Relaxed crystal structures

BeF2 (P3121), relaxed in rev-vdW-DF2:
{"group": "P3_121", "cell": {"a": 4.724, "c": 5.183}, "sites": [["Be", "3a", 0.463, 0, "1/3"], ["F", "6c", 0.1332, 0.7214, 0.4438]]}

HfTe4 (P4/mcc), relaxed in rev-vdW-DF2:
{"group": "P4/mcc", "cell": {"a": 6.57, "c": 7.151}, "sites": [["Hf", "2a", 0, 0, 0.25], ["Te", "8m", 0.1445, 0.3322, 0]]}

GeS2 (I-42d), relaxed in rev-vdW-DF2:
{"group": "I-42d", "cell": {"a": 5.551, "c": 9.216}, "sites": [["Ge", "4a", 0, 0, 0], ["S", "8d", 0.242, 0.25, 0.125]]}
